Relaxed structures from a DFT study of Y on Ca's site in CaF2 (Fm-3m)

They can include metastable forms, forms that only their symmetry keeps from distorting, and reference structures, such as a clean host or a free molecule. Many lattices were held, and may come from another functional. Learned potentials proposed many of the starting structures, and made any amorphous part.

A supercell with the defect (79 Ca, 160 F and 1 Y atoms, charge +1), relaxed in r2SCAN:
240
Lattice="10.8771 10.8771 5.4386 5.4386 -10.8771 -10.8771 -10.8771 10.8771 -5.4386" pbc="T T T"
Ca -5.436 0.03 -16.285
F -4.074 1.361 -14.955
Ca 0.006 -2.72 -13.59
Ca -2.713 0.004 -13.588
Ca -5.437 2.725 -13.592
Ca -0.005 2.712 -13.593
F 1.359 -4.08 -12.233
F -1.361 -1.359 -12.235
F 1.36 -1.359 -12.235
F -4.08 1.359 -12.237
F -1.359 1.359 -12.237
F 1.36 1.36 -12.235
F -6.8 4.081 -12.234
F -4.079 4.08 -12.237
F -1.359 4.08 -12.236
F 1.362 4.075 -12.237
F 1.391 6.793 -12.236
Ca 2.721 -2.72 -10.878
Ca 0.002 -0.001 -10.878
Ca -2.72 2.72 -10.876
Ca 2.718 2.711 -10.874
Ca -5.431 5.436 -10.88
Ca -0.005 5.435 -10.875
Ca 5.439 5.41 -10.848
Ca 2.691 8.157 -10.849
F 4.079 -6.799 -9.517
F 6.798 -6.799 -9.517
F 1.358 -4.079 -9.505
F 4.077 -4.08 -9.514
F 6.802 -4.08 -9.518
F -1.356 -1.361 -9.511
F 1.358 -1.362 -9.504
F 4.079 -1.359 -9.516
F 6.8 -1.359 -9.516
F -4.078 1.359 -9.518
F -1.358 1.359 -9.517
F 1.362 1.359 -9.517
F 4.078 1.36 -9.516
F 6.799 1.361 -9.519
F -4.081 4.08 -9.517
F -1.359 4.08 -9.519
F 1.361 4.081 -9.519
F 4.081 4.078 -9.517
F 6.797 4.079 -9.516
F -6.826 6.799 -9.517
F -4.089 6.801 -9.516
F -1.361 6.798 -9.519
F 1.359 6.799 -9.518
F 4.077 6.798 -9.547
F 6.799 6.797 -9.543
F -1.36 9.518 -9.52
F 1.357 9.517 -9.518
F 4.079 9.52 -9.549
F 6.801 9.521 -9.54
Ca 2.723 -5.442 -8.162
Ca 8.159 -5.438 -8.158
Ca 0 -2.721 -8.159
Ca 5.445 -2.72 -8.164
Ca -2.721 0.004 -8.166
Ca 2.723 0.002 -8.162
Ca 8.158 0 -8.159
Ca -0.001 2.726 -8.164
Ca 5.44 2.713 -8.152
Ca 10.872 2.724 -8.157
Ca -2.719 5.439 -8.157
Ca 2.715 5.436 -8.152
Ca -5.44 8.16 -8.156
Ca -0.006 8.158 -8.152
Ca 5.439 8.159 -8.158
Ca 2.715 10.88 -8.152
Ca 8.161 5.435 -8.149
F 1.361 -4.082 -6.766
F 4.082 -4.079 -6.798
F 6.801 -4.079 -6.796
F 9.532 -4.077 -6.8
F 1.363 -1.359 -6.768
F 4.08 -1.36 -6.798
F 6.799 -1.359 -6.798
F 9.527 -1.362 -6.8
F 12.266 -1.361 -6.8
F -1.357 1.36 -6.8
F 1.358 1.361 -6.799
F 4.077 1.358 -6.797
F 6.797 1.358 -6.797
F 9.519 1.358 -6.799
F 12.235 1.358 -6.798
F -4.079 4.079 -6.798
F -1.36 4.077 -6.796
F 1.361 4.078 -6.8
F 4.078 4.08 -6.799
F 6.798 4.08 -6.8
F 9.516 4.079 -6.797
F 12.239 4.077 -6.798
F -6.828 6.799 -6.794
F -4.093 6.8 -6.799
F -1.361 6.797 -6.799
F 1.359 6.798 -6.8
F 4.081 6.8 -6.812
F 6.796 6.8 -6.805
F 9.517 6.798 -6.798
F -9.564 9.473 -6.843
F -6.83 9.522 -6.794
F -4.087 9.517 -6.8
F -1.361 9.518 -6.798
F 1.361 9.518 -6.801
F 4.08 9.518 -6.811
F 6.798 9.516 -6.806
F -1.361 12.238 -6.798
F 1.359 12.238 -6.798
F 4.079 12.237 -6.8
Ca 2.748 -2.719 -5.466
Ca 0 0.029 -5.468
Ca 8.158 -2.719 -5.438
Ca 5.443 0.004 -5.442
Ca 10.869 0.003 -5.437
Ca -2.722 2.725 -5.442
Ca 2.721 2.727 -5.442
Ca 8.157 2.719 -5.438
Ca 13.593 2.724 -5.435
Ca -5.434 5.436 -5.433
Ca 0 5.44 -5.438
Ca 5.437 5.439 -5.438
Ca 10.877 5.439 -5.44
Ca -8.13 8.159 -5.405
Ca -2.718 8.158 -5.438
Ca 2.718 8.158 -5.438
Ca 8.158 8.158 -5.438
Ca -5.433 10.88 -5.434
Ca 0 10.876 -5.438
Ca 5.437 10.878 -5.438
Ca -2.726 13.588 -5.443
Ca 2.723 13.592 -5.442
F 4.049 -1.355 -4.08
F 6.784 -1.361 -4.077
F -1.362 1.329 -4.079
F 1.36 1.334 -4.08
F 4.077 1.363 -4.079
F 6.797 1.359 -4.08
F 9.517 1.358 -4.079
F 12.239 1.358 -4.082
F 14.958 1.36 -4.077
F -4.08 4.078 -4.079
F -1.358 4.066 -4.077
F 1.357 4.071 -4.077
F 4.079 4.078 -4.08
F 6.796 4.079 -4.079
F 9.516 4.08 -4.079
F 12.236 4.079 -4.077
F -6.8 6.798 -4.075
F -4.08 6.797 -4.081
F -1.361 6.795 -4.079
F 1.361 6.797 -4.081
F 4.079 6.798 -4.081
F 6.799 6.798 -4.081
F 9.517 6.8 -4.071
F -6.796 9.517 -4.076
F -4.082 9.518 -4.079
F -1.36 9.519 -4.08
F 1.359 9.52 -4.079
F 4.08 9.519 -4.083
F 6.799 9.518 -4.079
F -6.8 12.235 -4.08
F -4.079 12.237 -4.08
F -1.361 12.245 -4.077
F 1.358 12.25 -4.08
F 4.077 12.239 -4.078
F -4.081 14.953 -4.077
F -1.362 14.98 -4.083
F 1.36 14.988 -4.081
F 4.081 14.957 -4.079
F 1.314 -1.403 -4.03
Ca 2.747 0.033 -2.718
Ca 8.158 0 -2.719
Ca 0 2.72 -2.717
Ca 5.443 2.725 -2.721
Ca 10.874 2.714 -2.725
Ca -2.719 5.44 -2.719
Ca 2.719 5.441 -2.72
Ca 8.151 5.434 -2.728
Ca 0 8.158 -2.719
Ca 5.433 8.16 -2.727
Ca -2.719 10.874 -2.719
Ca 2.718 10.876 -2.721
Ca 0 13.596 -2.72
Ca 5.444 13.591 -2.72
Ca -2.747 16.283 -2.72
Ca 2.749 16.289 -2.719
F -1.36 1.328 -1.358
F 1.362 1.336 -1.356
F 4.082 1.363 -1.361
F 6.795 1.358 -1.359
F -1.359 4.066 -1.359
F 1.36 4.071 -1.362
F 4.078 4.078 -1.359
F 6.796 4.081 -1.358
F 9.513 4.078 -1.36
F 12.235 4.078 -1.362
F -1.36 6.795 -1.36
F 1.359 6.797 -1.359
F 4.082 6.798 -1.36
F 6.796 6.799 -1.363
F -1.361 9.519 -1.358
F 1.361 9.52 -1.36
F 4.08 9.518 -1.359
F 6.8 9.518 -1.364
F -1.357 12.244 -1.362
F 1.358 12.25 -1.362
F 4.08 12.238 -1.36
F 6.8 12.234 -1.357
F -1.361 14.981 -1.358
F 1.362 14.988 -1.36
F 4.079 14.956 -1.361
F -1.312 17.719 -1.409
F 1.313 17.725 -1.402
F 9.516 6.795 -1.337
F 9.518 9.518 -1.334
Ca 2.724 2.728 0.004
Ca 0 5.44 0
Ca 5.432 5.436 -0.003
Ca 10.875 5.408 -0.031
Ca 2.718 8.158 -0.002
Ca 8.13 8.157 -0.033
Ca 0.001 10.875 -0.001
Ca 5.433 10.88 -0.004
Ca 2.722 13.591 0.003
F 4.082 4.079 1.359
F 4.091 6.799 1.362
F 6.831 6.793 1.354
F 9.565 6.843 1.403
F 12.192 6.846 1.407
F 4.094 9.516 1.361
F 6.829 9.518 1.355
F 9.566 9.468 1.402
F 4.079 12.237 1.36
F 6.798 12.236 1.36
F 4.077 14.958 1.357
Ca 5.441 8.156 2.717
Y 10.877 8.158 2.719
Ca 8.129 10.904 2.719
F 9.563 9.469 4.032
